Relaxed surfaces of Nb13In3 (Fm-3)

Miller indices refer to the conventional cell with roughly a = 10.6 Å. A slab's termination, or an adsorbate's site, needn't be the most stable one. Unless it was free, the lattice is the bulk crystal's, which may come from another functional.

A (111) slab (12 In and 52 Nb atoms), relaxed in r2SCAN:
64
Lattice="7.4925 0 0 0 12.9774 0 0 0 27.0152" pbc="T T F"
In 0.013 4.321 7.461
Nb 3.005 4.966 8.344
Nb 1.658 0.169 8.396
Nb 6.557 1.416 8.37
Nb 5.468 6.585 8.364
Nb 2.761 7.858 8.4
Nb 6.783 11.444 8.426
In 3.764 2.159 8.821
In 7.475 8.656 8.769
Nb 0.9 2.634 9.684
Nb 5.586 4.4 9.676
Nb 1.028 5.957 9.673
Nb 4.613 9.133 9.687
Nb 1.852 10.902 9.678
Nb 4.762 12.401 9.694
Nb 3.758 6.481 10.612
Nb 7.484 0.009 10.65
Nb 2.816 0.557 11.178
Nb 5.609 2.156 11.185
Nb 2.83 3.781 11.19
Nb 6.553 7.052 11.168
Nb 1.852 8.644 11.163
Nb 6.569 10.255 11.161
In 0.002 4.333 11.975
In 3.744 10.808 11.993
Nb 5.594 0.01 12.717
Nb 0.958 1.637 12.727
Nb 4.677 4.856 12.717
Nb 1.868 6.506 12.717
Nb 4.7 8.111 12.706
Nb 0.933 11.326 12.718
In 3.75 2.168 13.513
In 7.488 8.647 13.503
Nb 6.538 2.704 14.309
Nb 1.878 4.308 14.298
Nb 6.562 5.958 14.298
Nb 2.788 9.178 14.288
Nb 5.645 10.805 14.298
Nb 2.813 12.465 14.298
In 0.002 0.006 15.023
In 3.744 6.482 15.04
Nb 4.685 3.762 15.847
Nb 0.916 7.033 15.825
Nb 5.63 8.659 15.83
Nb 0.93 10.257 15.838
Nb 4.67 0.559 15.855
Nb 1.894 2.17 15.852
Nb 7.48 4.333 16.403
Nb 3.755 10.805 16.365
Nb 6.626 1.681 17.328
Nb 2.719 4.858 17.342
Nb 5.652 6.415 17.339
Nb 2.846 8.18 17.331
Nb 6.477 11.391 17.321
Nb 1.895 12.89 17.337
In 3.764 2.159 18.246
In 7.475 8.655 18.194
Nb 0.986 2.957 18.616
Nb 4.682 9.398 18.645
Nb 2.088 10.645 18.619
Nb 4.456 12.348 18.589
Nb 5.771 4.23 18.652
Nb 0.741 5.849 18.671
In 3.733 6.493 19.554

A (111) slab (6 In and 26 Nb atoms), relaxed in r2SCAN with the first 12 atoms held:
32
Lattice="7.4925 0 0 -3.7462 6.4887 0 0 0 26.2245" pbc="T T F"
In 3.746 2.163 11.188
Nb 0.917 2.707 11.926
Nb -1.861 4.341 11.926
Nb 0.943 5.93 11.926
In 0 0 12.717
Nb 2.803 0.559 13.508
Nb 5.607 2.148 13.508
Nb 2.829 3.782 13.508
In 0 4.326 14.246
Nb 5.607 0.029 15.006
Nb 0.968 1.618 15.006
Nb 4.664 4.841 15.006
Nb -0.683 2.789 7.629
Nb 1.673 4.503 7.629
Nb -0.99 5.686 7.629
In 0 0 7.931
Nb 4.621 0.505 8.878
Nb 1.873 2.234 8.878
Nb 4.744 3.75 8.878
Nb 0 4.326 9.848
Nb -0.912 1.594 10.362
Nb 2.822 4.902 10.362
Nb -1.91 6.481 10.362
Nb 3.746 2.163 15.637
Nb -1.015 2.695 16.534
Nb 1.92 4.263 16.534
Nb -0.905 6.02 16.534
In 0 0 17.349
Nb 4.696 0.728 17.86
Nb 2.029 2.058 17.86
Nb 4.515 3.703 17.86
In 0 4.326 18.752

A (100) slab (6 In and 26 Nb atoms), relaxed in r2SCAN with the first 16 atoms held:
32
Lattice="7.4925 0 0 0 7.4925 0 0 0 24.0421" pbc="T T F"
Nb 5.632 1.861 9.985
Nb 1.861 5.632 9.985
In 3.746 0 11.336
Nb 0.917 0.917 11.318
In 0 3.746 11.336
Nb 6.575 6.575 11.318
Nb 2.829 2.829 11.354
Nb 4.664 4.664 11.354
Nb 5.607 1.886 12.688
Nb 1.886 5.607 12.688
In 0 0 13.985
Nb 2.803 0.968 13.985
Nb 0.968 2.803 13.985
Nb 3.746 3.746 13.985
Nb 6.524 4.689 13.985
Nb 4.689 6.524 13.985
Nb 5.771 1.722 7.519
Nb 1.722 5.771 7.519
In 3.746 3.746 8.456
Nb 0 0 8.69
Nb 2.815 0.883 8.739
Nb 0.883 2.815 8.739
Nb 6.609 4.677 8.739
Nb 4.677 6.609 8.739
Nb 5.582 1.91 15.412
Nb 1.91 5.582 15.412
Nb 2.793 2.793 16.424
Nb 4.7 4.7 16.424
Nb 0.959 0.959 16.46
Nb 6.534 6.534 16.46
In 3.746 0 16.78
In 0 3.746 16.78

A (311) slab (12 In and 52 Nb atoms), relaxed in r2SCAN with the first 21 atoms held:
64
Lattice="7.4925 0 0 -3.7462 12.4249 0 0 0 27.5377" pbc="T T F"
In 0 2.259 11.786
Nb 5.607 0 12.215
Nb 4.664 3.081 12.193
Nb 0.943 9.29 12.171
In 3.746 10.166 12.584
Nb -0.917 4.826 12.976
Nb -1.861 7.907 12.954
Nb -0.943 11.042 12.997
In 3.746 5.648 13.383
Nb 0.968 0.276 13.78
Nb 1.886 3.366 13.802
Nb 0.917 6.485 13.758
Nb 3.746 1.13 14.182
Nb 6.524 1.983 14.584
Nb 2.829 8.199 14.605
Nb 1.861 11.318 14.562
In 0 9.036 14.981
Nb 4.689 3.642 15.366
Nb -1.886 6.777 15.41
Nb -2.829 9.858 15.388
In 0 4.518 15.779
Nb 6.046 2.114 7.529
Nb 0.039 0.107 7.735
Nb 1.078 11.605 7.669
Nb 3.004 0.802 8.305
Nb -1.9 10.434 8.285
In 3.606 8.002 8.441
Nb -1.123 6.962 8.563
Nb 1.022 2.439 9.091
In 3.791 3.507 9.147
Nb 1.636 5.796 9.068
Nb 0.753 8.762 9.101
Nb 2.772 10.502 9.749
Nb 5.615 1.112 9.771
Nb -0.873 4.252 9.807
In -0.011 11.304 10.308
Nb 4.692 5.944 10.506
Nb -1.891 9.042 10.484
Nb -2.804 12.131 10.524
Nb -0.016 6.766 11.077
Nb 1.889 4.524 11.288
Nb 2.759 7.63 11.342
Nb 2.849 1.484 11.371
Nb 1.886 2.257 16.229
Nb -0.926 11.628 16.249
Nb 2.83 5.294 16.258
In -3.737 12.408 16.44
Nb 4.697 0.811 16.988
Nb 0.981 7.036 16.979
Nb 1.881 10.2 17.037
Nb 3.778 7.914 17.242
Nb 6.712 2.474 17.693
Nb 5.613 5.628 17.873
Nb -0.95 8.743 17.861
In 3.832 3.263 18.361
Nb 1.727 0.933 18.538
Nb 1.03 4.195 18.476
Nb -2.897 10.482 18.466
Nb 2.887 5.956 19.135
In -0.018 11.225 19.138
Nb 2.787 12.263 19.069
Nb 1.985 8.826 19.19
Nb 4.832 7.694 19.717
In 0.096 6.649 19.848

A (211) slab (15 In and 65 Nb atoms), relaxed in r2SCAN:
80
Lattice="7.4925 0 0 0 18.3528 0 0 0 24.5498" pbc="T T F"
Nb 1.219 5.449 7.697
Nb 6.535 9.859 7.71
Nb 0.969 14.512 7.695
Nb 6.388 0.727 7.8
In 3.609 1.713 7.792
In 3.715 10.739 7.802
In 3.8 15.35 7.752
Nb 3.727 6.375 8.019
Nb 5.724 13.099 8.02
Nb 5.519 4.13 8.108
Nb 1.775 8.488 8.093
Nb 1.77 17.724 8.099
Nb 0.804 11.401 8.548
Nb 6.664 15.99 8.532
Nb 0.769 2.346 8.628
Nb 6.715 6.922 8.629
Nb 4.702 17.614 9.42
Nb 2.802 12.987 9.487
Nb 2.771 3.916 9.583
Nb 4.692 8.405 9.566
Nb 5.605 2.367 9.993
Nb 5.593 11.453 10.044
Nb 1.883 16.021 9.982
Nb 7.485 18.311 10.13
In 7.481 4.648 10.24
Nb 1.833 6.939 10.16
In 0.016 13.717 10.222
In 7.462 9.201 10.305
Nb 4.692 14.472 10.539
Nb 2.763 0.79 10.567
Nb 4.663 5.381 10.605
Nb 2.795 9.98 10.649
Nb 0.952 2.296 11.634
Nb 6.546 16.078 11.655
Nb 6.544 6.914 11.829
Nb 1.014 11.491 11.753
Nb 5.629 0.748 12.155
Nb 2.013 14.464 12.238
In 3.761 16.822 12.198
In 3.746 3.059 12.275
Nb 5.48 10.007 12.312
Nb 3.746 12.235 12.275
Nb 1.864 5.37 12.395
In 3.732 7.648 12.352
Nb 0.948 17.557 12.721
Nb 6.478 12.98 12.796
Nb 6.54 3.821 12.916
Nb 0.947 8.393 12.895
Nb 2.83 0.737 13.945
Nb 4.698 14.491 13.9
Nb 4.73 5.327 13.983
Nb 2.8 9.999 14.011
In 0.031 15.269 14.245
In 0.012 1.47 14.31
In 7.476 10.753 14.328
Nb 0.008 6.16 14.42
Nb 5.66 17.531 14.389
Nb 1.9 13.017 14.506
Nb 1.887 3.751 14.557
Nb 5.609 8.45 14.567
Nb 4.722 2.201 14.967
Nb 2.8 16.066 14.983
Nb 2.791 6.856 15.129
Nb 4.69 11.483 15.063
Nb 6.723 3.771 15.922
Nb 0.778 17.548 15.921
Nb 0.829 8.481 16.018
Nb 6.689 13.069 16.002
Nb 1.974 1.988 16.442
Nb 5.722 6.747 16.451
Nb 1.769 11.372 16.53
Nb 5.717 15.982 16.456
Nb 3.766 18.096 16.531
Nb 1.105 5.391 16.75
In 3.777 13.731 16.748
In 3.883 4.405 16.758
In 3.693 9.121 16.798
Nb 0.958 14.611 16.84
Nb 6.274 0.668 16.853
Nb 6.524 9.958 16.855

A (210) slab (15 In and 65 Nb atoms), relaxed in r2SCAN with the first 32 atoms held:
80
Lattice="10.596 0 0 5.298 11.8467 0 0 0 26.0625" pbc="T T F"
Nb 9.299 4.755 10.936
Nb 11.893 4.755 10.936
Nb 7.965 7.688 10.92
Nb 13.227 7.688 10.92
In 7.947 10.662 10.944
In 13.245 10.662 10.944
Nb 2.667 1.789 10.968
Nb 7.929 1.789 10.968
Nb 4.001 4.723 10.952
Nb 6.595 4.723 10.952
Nb 10.596 9.445 11.533
Nb 5.298 9.461 11.564
Nb 5.298 2.369 12.129
In 10.596 2.369 12.129
Nb 5.298 7.14 12.725
Nb 10.596 7.124 12.693
Nb 4.001 0.016 13.305
Nb 6.595 0.016 13.305
Nb 2.667 2.95 13.289
Nb 7.929 2.95 13.289
In 2.649 5.923 13.313
In 7.947 5.923 13.313
Nb 7.929 8.897 13.338
Nb 13.263 8.897 13.338
Nb 6.595 11.831 13.321
Nb 14.597 11.831 13.321
Nb 5.298 4.706 13.902
Nb 10.596 4.722 13.934
Nb 5.298 9.477 14.498
In 10.596 9.477 14.498
Nb 5.298 2.386 15.062
Nb 10.596 2.402 15.094
In 5.298 0.01 7.366
Nb 5.298 11.814 7.591
Nb 5.298 4.714 8.287
Nb 10.596 4.885 8.319
In 2.623 3.463 8.41
In 7.973 3.463 8.41
Nb 2.559 0.447 8.566
Nb 8.037 0.447 8.566
Nb 9.26 9.522 8.637
Nb 11.932 9.522 8.637
Nb 8.04 6.436 8.727
Nb 13.152 6.436 8.727
Nb 6.64 9.53 8.716
Nb 14.552 9.53 8.716
Nb 10.596 2.344 9.201
Nb 5.298 2.419 9.24
In 5.298 7.126 9.741
Nb 10.596 7.174 9.735
Nb 10.596 0.041 10.345
Nb 5.298 0.054 10.293
In 2.635 1.144 15.563
In 7.961 1.144 15.563
Nb 2.64 4.118 15.743
Nb 7.956 4.118 15.743
Nb 7.945 10.064 15.738
Nb 13.247 10.064 15.738
Nb 4.002 7.139 15.769
Nb 6.594 7.139 15.769
Nb 9.27 7.12 15.76
Nb 11.922 7.12 15.76
Nb 5.298 11.818 16.406
Nb 10.596 11.841 16.41
In 5.298 4.674 16.92
Nb 10.596 4.686 16.913
Nb 10.596 9.433 17.426
Nb 5.298 9.452 17.378
Nb 1.399 2.305 17.907
Nb 3.841 2.301 17.86
Nb 6.755 2.301 17.86
Nb 9.197 2.305 17.907
Nb 2.576 5.418 17.916
Nb 8.02 5.418 17.916
Nb 7.908 11.47 17.974
Nb 13.284 11.47 17.974
Nb 10.596 6.986 18.31
Nb 5.298 7.116 18.337
In 7.95 8.406 18.299
In 13.242 8.406 18.299

A (201) slab (15 In and 65 Nb atoms), relaxed in r2SCAN:
80
Lattice="10.596 0 0 -5.298 11.8467 0 0 0 26.6267" pbc="T T F"
In 8.016 3.542 7.399
Nb 2.673 10.732 8.155
Nb -2.717 10.773 8.163
In 5.297 0.158 8.284
Nb -0.007 0.116 8.635
Nb 0.109 3.124 8.67
Nb 5.354 3.153 8.709
Nb -1.246 5.84 8.719
Nb 0.031 9.1 8.689
Nb 5.299 9.281 8.691
Nb 4.081 5.822 8.841
Nb 6.613 5.82 8.78
Nb 1.252 5.863 8.785
Nb 2.654 1.113 9.24
Nb 7.959 1.147 9.203
In -2.644 8.292 9.649
In 2.678 8.28 9.664
Nb 2.64 3.581 10.245
Nb 7.978 3.534 10.347
Nb 1.291 10.637 10.848
Nb -1.282 10.655 10.825
Nb 0.012 1.783 10.892
Nb 5.328 1.788 10.854
Nb 0.015 7.716 10.895
Nb 5.318 7.755 10.887
Nb 3.984 10.652 10.926
Nb -3.985 10.651 10.956
In -0.017 4.747 11.079
Nb 5.303 4.716 11.062
Nb 2.639 5.94 11.512
Nb 7.92 5.968 11.511
In 2.665 1.174 12.139
In 7.964 1.151 12.151
Nb 2.61 8.348 12.69
Nb -2.61 8.352 12.683
Nb 5.31 0.479 13.258
Nb 3.996 3.547 13.291
Nb 6.603 3.545 13.278
Nb -1.305 3.563 13.349
Nb 1.302 3.561 13.336
Nb 5.275 6.513 13.269
Nb 0 9.477 13.313
In 5.298 9.477 13.313
Nb 0.023 0.595 13.357
Nb -0.012 6.629 13.369
Nb -2.61 10.607 13.936
Nb 2.61 10.603 13.944
In 2.633 5.934 14.488
In 7.93 5.957 14.475
Nb 7.974 1.14 15.116
Nb 2.659 1.168 15.114
In 5.315 2.361 15.547
Nb -0.005 2.392 15.565
Nb 5.286 5.325 15.734
Nb 3.985 8.304 15.671
Nb 6.612 8.303 15.7
Nb -0.015 11.238 15.732
Nb 5.278 11.199 15.739
Nb -0.03 5.32 15.773
Nb -1.291 8.318 15.779
Nb 1.282 8.3 15.802
Nb 7.916 3.574 16.28
Nb 2.658 3.527 16.382
In -2.678 10.675 16.962
In 2.644 10.662 16.977
Nb -2.661 5.961 17.424
Nb 2.644 5.995 17.386
Nb 4.046 1.245 17.842
Nb 1.217 1.286 17.785
Nb 9.281 1.288 17.846
Nb 6.544 1.268 17.908
Nb -0.056 3.955 17.917
Nb 5.297 9.674 17.936
Nb -0.031 9.854 17.938
Nb 5.189 3.984 17.956
Nb 5.305 6.992 17.992
In 0.001 6.95 18.343
Nb -2.673 8.223 18.471
Nb 2.717 8.182 18.464
In 7.878 3.566 19.228

A (321) slab (24 In and 104 Nb atoms), relaxed in r2SCAN with the first 48 atoms held:
128
Lattice="12.9774 0 0 -4.3258 16.1856 0 0 0 26.782" pbc="T T F"
Nb 3.811 4.027 11.619
Nb 0.545 4.074 11.638
Nb 4.885 12.136 11.648
Nb 8.107 12.112 11.638
Nb 0.015 0.865 11.946
In 10.814 2.89 11.975
Nb 8.622 4.9 11.975
Nb 0 6.937 11.975
Nb 4.355 8.974 11.975
In 2.163 10.983 11.975
Nb -0.015 13.008 12.004
In 4.326 15.03 11.975
Nb 8.092 1.738 12.302
Nb 4.87 1.762 12.312
Nb -0.545 9.8 12.312
Nb 9.167 9.847 12.331
Nb 10.299 7.495 13.035
Nb 7.033 7.542 13.054
Nb -1.604 15.604 13.064
Nb 1.619 15.58 13.054
Nb 10.8 0.291 13.42
In 2.163 2.312 13.391
Nb 6.504 4.334 13.362
In 4.326 6.359 13.391
Nb 2.133 8.368 13.391
Nb 6.489 10.405 13.391
Nb -2.133 12.442 13.391
In 8.652 14.451 13.391
Nb 1.604 5.206 13.718
Nb 11.359 5.23 13.728
Nb 2.678 13.315 13.747
Nb 5.944 13.268 13.728
Nb -0.544 2.863 14.47
Nb 9.211 2.887 14.48
Nb 0.545 11.011 14.47
Nb 3.811 10.963 14.451
In 6.489 1.734 14.807
Nb 4.311 3.759 14.836
In 8.652 5.781 14.807
Nb 0.015 7.802 14.778
In -2.163 9.827 14.807
Nb 8.622 11.836 14.807
Nb 0 13.873 14.807
Nb 4.355 15.91 14.807
Nb 3.781 0.551 15.144
Nb 4.87 8.699 15.144
Nb 8.092 8.675 15.134
Nb 0.515 0.598 15.163
In 8.644 0.452 7.576
Nb 11.488 1.377 7.669
Nb 1.668 1.64 7.803
Nb 2.168 12.751 7.932
Nb 6.728 2.614 8.038
Nb 6.643 14.853 7.98
Nb 1.543 15.421 8.158
Nb -1.534 15.502 8.165
Nb 4.981 4.889 8.926
Nb 9.101 13.205 8.908
Nb 7.826 5.133 9.032
In 6.352 12.055 8.962
Nb -0.486 13.376 9.008
Nb 4.398 1.955 9.096
In 2.179 4.106 9.089
In 4.302 8.057 9.109
Nb 4.31 14.151 9.18
Nb -4.205 16.003 9.218
Nb 0.091 6.136 9.392
Nb 8.6 10.28 9.4
Nb -0.529 2.748 9.507
Nb 9.153 2.925 9.476
Nb 3.615 10.965 9.477
Nb 0.608 10.979 9.586
Nb 7.065 0.572 10.13
Nb 10.293 0.572 10.169
Nb -1.601 8.466 10.312
Nb 1.565 8.682 10.276
Nb 2.176 1.444 10.542
Nb 10.884 5.474 10.546
In 8.632 7.527 10.494
In -2.117 11.485 10.534
Nb 6.483 9.583 10.63
Nb 2.196 13.597 10.55
In 0.037 15.643 10.64
Nb 6.479 3.382 10.703
Nb 5.922 6.294 10.885
Nb 2.662 6.407 10.922
Nb -2.673 14.374 10.883
Nb 7.017 14.424 10.852
Nb -2.663 14.414 15.821
Nb 2.68 6.416 15.895
Nb 5.984 6.395 15.914
Nb 7.056 14.517 15.898
Nb 10.818 1.23 16.097
In -0.026 5.181 16.103
Nb 6.508 11.224 16.16
Nb 2.107 15.281 16.232
Nb 2.165 3.186 16.271
In 2.092 9.311 16.254
In 4.361 13.287 16.287
Nb 10.786 7.257 16.413
Nb -1.566 12.093 16.494
Nb 1.596 12.328 16.509
Nb 7.02 4.035 16.59
Nb 10.271 4.057 16.649
Nb -0.614 9.93 17.174
Nb 9.346 9.907 17.225
Nb 8.187 1.737 17.309
Nb 4.805 1.829 17.27
Nb 4.362 10.52 17.375
Nb -0.017 14.676 17.455
Nb 4.283 4.789 17.588
Nb 8.578 6.654 17.576
In 2.129 0.488 17.677
Nb -0.075 2.692 17.659
In 8.677 12.783 17.668
Nb 0.541 7.368 17.839
In 6.62 8.793 17.842
Nb 5.081 15.713 17.815
Nb 3.878 7.596 17.851
Nb 7.971 15.898 17.859
Nb 1.549 5.278 18.54
Nb 11.51 5.34 18.555
Nb 10.619 2.01 18.77
Nb 6.365 6.002 18.755
In 6.451 0.08 19.007
Nb 2.82 2.896 18.994
Nb 5.898 3.07 19.141
In 8.655 4.178 19.179

A (312) slab (24 In and 104 Nb atoms), relaxed in r2SCAN:
128
Lattice="12.9774 0 0 4.3258 16.1856 0 0 0 27.4849" pbc="T T F"
Nb 12.907 16.097 7.664
Nb 0.76 0.941 8.004
Nb 3.67 1.324 8.149
In 6.578 1.787 8.629
Nb 10.722 15.014 8.583
In 15.138 9.965 8.747
Nb 6.886 15.174 8.651
In 4.312 5.712 8.802
Nb 2.053 3.477 8.903
Nb 13.068 13.627 8.909
Nb 14.972 15.885 8.927
Nb 10.806 11.776 8.983
Nb 15.892 12.767 9.249
Nb 7.264 4.551 9.314
Nb 5.915 12.697 9.42
Nb 10.238 4.782 9.451
Nb 12.491 2.201 9.824
Nb 9.28 2.353 9.857
Nb 4.802 10.564 9.943
In 10.892 9.046 9.995
Nb 8.324 10.48 9.951
In 13.04 5.231 10.11
In 8.693 13.363 10.136
Nb 4.337 15.216 10.131
Nb 4.261 3.13 10.17
Nb 8.553 7.007 10.31
Nb 12.911 11.216 10.263
Nb 4.883 0.046 10.465
Nb 2.107 1.098 10.474
Nb 8.142 0.023 10.582
Nb 3.684 8.15 10.592
Nb 13.728 8.094 10.591
Nb 6.034 5.71 11.188
Nb 11.406 13.844 11.229
Nb 2.729 5.881 11.273
Nb 14.615 13.875 11.251
Nb 6.532 2.568 11.538
In 6.462 8.694 11.498
Nb 10.798 6.597 11.579
Nb 15.136 10.71 11.644
Nb 6.494 14.693 11.647
In 10.856 0.567 11.679
Nb 8.678 4.549 11.72
In 4.314 12.733 11.798
Nb 11.396 3.491 11.937
Nb 10.235 11.478 11.911
Nb 1.616 3.465 11.979
Nb 7.059 11.59 11.959
Nb 9.203 9.26 12.572
Nb 12.478 9.262 12.619
Nb 3.828 1.135 12.67
Nb 0.522 1.206 12.749
Nb 8.646 2.003 12.993
In 4.327 4.041 13
Nb 13.031 6.108 12.997
In 10.819 16.134 13.01
Nb 15.128 8.15 13.08
Nb 4.318 10.085 13.084
In 12.969 12.138 13.085
Nb 8.658 14.093 13.093
Nb 8.096 6.929 13.281
Nb 4.811 6.97 13.259
Nb 13.514 15.004 13.431
Nb 16.752 15.014 13.499
Nb 7.04 4.64 13.986
Nb 10.278 4.65 14.054
Nb 6.004 12.684 14.226
Nb 15.696 12.725 14.204
Nb 2.157 5.561 14.392
In 10.823 7.516 14.4
Nb 6.496 9.569 14.401
Nb 8.664 11.504 14.405
Nb 10.82 1.465 14.492
In 12.973 3.52 14.475
Nb 10.761 13.546 14.488
In 6.487 15.613 14.485
Nb 5.966 2.262 14.736
Nb 2.661 2.334 14.815
Nb 11.314 10.392 14.866
Nb 14.589 10.394 14.913
Nb 4.872 0.003 15.506
Nb 3.755 8.064 15.526
Nb 12.396 16.163 15.548
Nb 13.557 8.176 15.574
In 6.501 6.921 15.687
In 8.61 2.902 15.806
Nb 4.32 4.961 15.838
Nb 8.656 8.944 15.841
Nb 15.114 15.105 15.765
Nb 12.934 0.9 15.947
Nb 12.994 13.057 15.906
In 4.352 10.96 15.987
Nb 9.177 5.779 16.234
Nb 8.086 13.773 16.211
Nb 12.386 5.81 16.256
Nb 4.78 13.944 16.297
Nb 11.324 3.445 16.903
Nb 7.131 11.504 16.893
Nb 10.064 11.56 16.894
Nb 4.382 2.37 17.011
Nb 1.605 3.422 17.02
Nb 10.88 8.438 17.222
Nb 15.239 12.647 17.175
Nb 2.228 0.338 17.315
In 2.122 6.291 17.349
Nb 6.477 4.438 17.353
In 10.752 14.423 17.375
Nb 6.013 9.09 17.542
Nb 2.49 9.174 17.534
In 12.9 10.608 17.49
Nb 10.186 1.115 17.628
Nb 6.975 1.268 17.661
Nb 13.554 14.872 18.034
Nb 4.9 6.957 18.064
Nb 7.9 6.887 18.236
Nb 16.528 15.103 18.171
Nb 12.986 7.878 18.502
Nb 8.82 3.769 18.558
Nb 10.724 6.027 18.576
Nb 8.762 16.177 18.582
In 8.654 9.689 18.737
In 6.503 13.942 18.683
Nb 3.928 4.48 18.834
In 12.888 1.681 18.856
Nb 13.07 4.64 18.902
Nb 2.818 2.144 19.336
Nb 5.729 2.527 19.481
Nb 10.885 3.557 19.821

A (311) slab (24 In and 104 Nb atoms), relaxed in r2SCAN:
128
Lattice="12.9774 0 0 4.3258 14.347 0 0 0 27.5592" pbc="T T F"
Nb 0.173 0.106 7.584
Nb 4.398 11.721 7.942
Nb 15.003 13.466 7.898
In 8.796 1.431 7.996
In 10.967 8.594 8.002
Nb 2.27 4.167 8.134
Nb 13.138 6.411 8.066
Nb 9.153 6.25 8.216
Nb 11.302 13.412 8.196
In 4.479 2.479 8.733
Nb 7.266 3.882 8.737
Nb 4.377 5.457 8.749
Nb 9.423 11.057 8.738
Nb 6.458 12.704 8.734
Nb 10.238 3.963 8.759
In 6.54 9.72 8.756
Nb 12.397 11.146 8.754
Nb 1.653 1.408 9.323
Nb 11.404 1.51 9.415
Nb 3.859 8.573 9.434
Nb 6.445 6.761 9.529
Nb 13.506 8.756 9.475
Nb 8.69 13.907 9.569
In 15.199 11.119 9.711
In 12.97 3.945 9.758
Nb 6.566 0.988 10.11
Nb 11.396 6.423 10.074
Nb 8.698 8.168 10.071
Nb 13.587 13.607 10.094
Nb 14.633 6.389 10.165
Nb 16.76 13.587 10.269
Nb 8.644 5.287 10.743
Nb 10.842 12.429 10.752
Nb 8.721 2.363 10.915
Nb 2.746 3.959 10.898
Nb 5.93 4.073 10.932
Nb 10.888 9.488 10.914
Nb 4.91 11.197 10.95
Nb 8.12 11.231 10.922
In 6.473 13.687 11.444
In 4.297 6.485 11.467
Nb 3.789 1.784 11.723
Nb 5.914 8.955 11.69
Nb 13.015 10.789 11.714
Nb 0.567 1.824 11.813
Nb 10.842 3.646 11.767
Nb 2.766 9.012 11.757
In 10.826 0.704 12.201
In 13.023 7.841 12.182
Nb 12.475 13.87 12.546
Nb 13.01 4.892 12.621
Nb 7.026 6.651 12.613
Nb 10.32 6.688 12.563
Nb 15.192 12.086 12.587
Nb 9.208 13.834 12.597
In 8.665 9.098 12.931
In 6.509 1.94 12.966
Nb 4.801 4.325 13.42
Nb 8.091 4.423 13.405
Nb 2.139 6.121 13.401
Nb 6.986 11.506 13.389
Nb 10.263 11.568 13.383
Nb 4.309 13.334 13.387
Nb 2.163 3.244 13.783
Nb 4.325 10.451 13.777
Nb 14.666 9.37 14.139
Nb 2.179 0.361 14.173
Nb 9.204 2.126 14.177
Nb 12.48 2.189 14.17
Nb 4.349 7.574 14.158
Nb 11.375 9.272 14.154
In 10.801 4.596 14.629
In 12.957 11.755 14.593
Nb 12.44 7.043 14.946
Nb 6.456 8.803 14.938
Nb 4.274 1.609 14.972
Nb 9.146 7.007 14.996
Nb 11.317 14.172 15.013
Nb 14.584 14.208 14.962
In 6.443 5.854 15.377
In 8.64 12.991 15.358
Nb 5.922 11.871 15.746
Nb 6.451 2.906 15.845
Nb 3.723 4.683 15.803
Nb 8.624 10.049 15.793
Nb 15.677 11.911 15.836
Nb 13.552 4.74 15.87
In 0.016 0.008 16.115
In 2.192 7.21 16.092
Nb 1.579 2.498 16.609
Nb 11.346 2.464 16.637
Nb 8.578 4.207 16.646
Nb 13.536 9.622 16.627
Nb 10.745 11.332 16.644
Nb 3.743 9.736 16.661
Nb 8.624 1.266 16.807
Nb 10.822 8.407 16.816
Nb 2.706 0.108 17.29
Nb 4.833 7.306 17.395
Nb 12.9 12.707 17.449
Nb 5.879 0.088 17.465
Nb 10.768 5.527 17.489
Nb 8.07 7.272 17.485
In 4.267 2.576 17.849
In 6.496 9.75 17.801
Nb 13.021 6.934 18.03
Nb 15.101 14.135 17.99
Nb 5.96 4.939 18.084
Nb 2.63 5.122 18.126
Nb 8.062 12.185 18.144
Nb 4.836 12.286 18.236
Nb 13.008 0.991 18.825
Nb 7.069 2.549 18.805
Nb 10.043 2.638 18.822
In 12.926 3.975 18.804
Nb 15.089 8.238 18.81
Nb 9.228 9.732 18.8
Nb 12.2 9.813 18.822
In 14.987 11.216 18.827
Nb 10.313 7.445 19.343
Nb 8.164 0.283 19.363
Nb 4.218 9.528 19.425
Nb 6.328 7.284 19.493
Nb 2.091 1.974 19.618
In 8.499 5.1 19.557
In 10.67 12.264 19.564
Nb 4.463 0.229 19.661
Nb 6.316 13.589 19.976
